Relaxed crystal structures

TaMn6Si6 (P6/mmm), relaxed in r2SCAN:
{"group": "P6/mmm", "cell": {"a": 4.918, "c": 7.842}, "sites": [["Ta", "1a", 0, 0, 0], ["Mn", "6i", 0.5, 0, 0.2493], ["Si", "2c", "1/3", "2/3", 0], ["Si", "2d", "1/3", "2/3", 0.5], ["Si", "2e", 0, 0, 0.3364]]}

LiMn6Si6 (P6/mmm), relaxed in r2SCAN:
{"group": "P6/mmm", "cell": {"a": 5.012, "c": 7.793}, "sites": [["Li", "1a", 0, 0, 0], ["Mn", "6i", 0.5, 0, 0.2503], ["Si", "2c", "1/3", "2/3", 0], ["Si", "2d", "1/3", "2/3", 0.5], ["Si", "2e", 0, 0, 0.3383]]}
